Relaxed structures from a DFT study of one Mo atom on free-standing monolayer 1H-WSe2 with one Se vacancy in the upper face

They can include metastable forms and reference structures, such as a clean host or a free molecule. Learned potentials proposed many of the starting structures, and made any amorphous part.

A slab (MoSe53W27, net moment 4 μB), relaxed in r2SCAN+rVV10:
81
Lattice="14.8463 8.5715 0 -14.8463 8.5715 0 0 0 17" pbc="T T F"
Se 0.005 17.137 6.673
Se -1.645 2.866 6.826
Se 1.652 2.87 6.823
Se -11.497 8.542 6.811
Se 11.54 8.558 6.826
Se -1.662 14.273 6.824
Se 1.696 14.253 6.812
Se -6.568 5.704 6.888
Se -3.285 5.711 6.888
Se 0.009 5.731 6.872
Se 3.307 5.696 6.901
Se 6.597 5.699 6.901
Se -8.224 8.564 6.886
Se -4.93 8.569 6.905
Se -1.64 8.575 6.901
Se 1.661 8.567 6.901
Se 4.958 8.551 6.905
Se 8.255 8.556 6.889
Se -9.892 11.419 6.885
Se -6.591 11.416 6.901
Se -3.282 11.427 6.902
Se 0.008 11.424 6.885
Se 3.315 11.407 6.886
Se 6.62 11.403 6.888
Se 9.908 11.42 6.872
Se -4.961 14.265 6.873
Se 5.002 14.252 6.854
W -13.249 9.454 8.408
W 13.276 9.476 8.438
W 0.031 15.314 8.409
W -3.282 3.785 8.531
W -0.003 3.8 8.503
W 3.286 3.768 8.543
W -8.229 6.652 8.543
W 11.551 6.669 8.503
W -9.901 9.507 8.53
W 9.925 9.516 8.531
W -1.622 12.408 8.543
W 1.659 12.387 8.53
W 4.968 12.367 8.543
W 3.331 15.216 8.483
W 4.951 6.647 8.572
W -4.928 6.657 8.563
W -1.635 6.66 8.556
W 1.654 6.654 8.559
W 8.258 6.653 8.556
W -6.588 9.513 8.566
W -3.284 9.527 8.572
W 0.012 9.527 8.563
W 3.311 9.516 8.566
W 6.615 9.506 8.563
W -8.247 12.364 8.564
W -4.938 12.379 8.559
W 8.268 12.366 8.551
Se -11.625 8.532 10.147
Se 1.642 14.367 10.147
Se 1.573 2.741 10.163
Se -1.597 2.768 10.16
Se -6.584 5.701 10.218
Se -3.275 5.681 10.216
Se 0.006 5.68 10.207
Se 3.289 5.67 10.222
Se 6.609 5.699 10.23
Se -8.26 8.556 10.212
Se -4.935 8.563 10.233
Se -1.633 8.565 10.23
Se 1.659 8.562 10.228
Se 4.96 8.558 10.232
Se 8.286 8.562 10.216
Se 11.649 8.566 10.16
Se -9.912 11.397 10.214
Se -6.588 11.421 10.228
Se 3.304 11.442 10.212
Se 6.614 11.418 10.218
Se 9.926 11.409 10.207
Se -3.269 11.455 10.223
Se 0.018 11.452 10.214
Se -4.919 14.293 10.208
Se 4.954 14.28 10.19
Se -1.591 14.405 10.164
Mo -14.733 8.507 10.327

A slab (MoSe53W27, net moment 2 μB), relaxed in r2SCAN+rVV10:
81
Lattice="14.8463 8.5715 0 -14.8463 8.5715 0 0 0 17" pbc="T T F"
Se 1.605 13.589 6.179
Se 0.021 0.091 7.111
Se -11.517 8.54 7.169
Se -1.673 2.875 7.297
Se 1.683 2.869 7.288
Se 0.009 5.716 7.345
Se 1.664 8.567 7.344
Se 11.473 8.578 7.34
Se -0.11 11.38 7.286
Se 3.41 11.391 7.293
Se -4.941 2.874 7.381
Se -9.762 5.749 7.355
Se -6.532 5.728 7.392
Se -3.282 5.732 7.371
Se 3.311 5.707 7.358
Se 6.588 5.719 7.382
Se 9.847 5.716 7.367
Se -8.203 8.574 7.407
Se -4.934 8.587 7.395
Se -1.66 8.569 7.363
Se 4.973 8.561 7.365
Se 8.245 8.58 7.385
Se -9.872 11.415 7.372
Se -6.592 11.436 7.395
Se 6.651 11.436 7.381
Se -3.324 11.46 7.373
Se -1.653 14.399 7.446
Mo 1.505 15.286 7.78
W 1.638 12.395 8.771
W -13.187 9.475 8.855
W 13.193 9.476 8.924
W -3.28 3.821 9.024
W 0.008 3.767 8.968
W 3.296 3.784 9.01
W 6.6 3.818 9.049
W -1.628 6.665 9.029
W 1.659 6.66 9.014
W 4.936 6.667 9.042
W -9.916 9.507 9.036
W -3.287 9.548 9.044
W 0.005 9.534 8.999
W 3.32 9.535 9.003
W 6.604 9.524 9.044
W 9.896 9.545 9.047
W -1.652 12.4 9.009
W 4.984 12.421 9.003
W -6.561 3.828 9.061
W -8.154 6.665 9.078
W -4.9 6.679 9.065
W 8.225 6.674 9.056
W 11.44 6.669 9.058
W -11.202 6.84 9.092
W -6.577 9.541 9.068
W -4.958 12.41 9.061
W -0.513 15.744 9.236
Se 1.577 14.499 10.183
Se 1.605 2.738 10.607
Se -1.601 2.765 10.636
Se 0.07 11.505 10.582
Se 3.232 11.525 10.569
Se -4.913 2.872 10.717
Se -6.521 5.718 10.749
Se -3.243 5.707 10.716
Se 0.022 5.667 10.663
Se 3.279 5.685 10.691
Se 6.571 5.723 10.719
Se 9.839 5.724 10.747
Se -11.63 8.648 10.743
Se -8.245 8.594 10.721
Se -4.913 8.593 10.727
Se -1.614 8.587 10.689
Se 1.66 8.589 10.666
Se 4.932 8.59 10.7
Se 8.249 8.588 10.72
Se 11.602 8.586 10.692
Se -9.906 11.416 10.692
Se -6.599 11.446 10.728
Se 6.598 11.438 10.693
Se -3.273 11.455 10.706
Se -9.786 5.68 10.788
Se -1.743 14.305 10.821
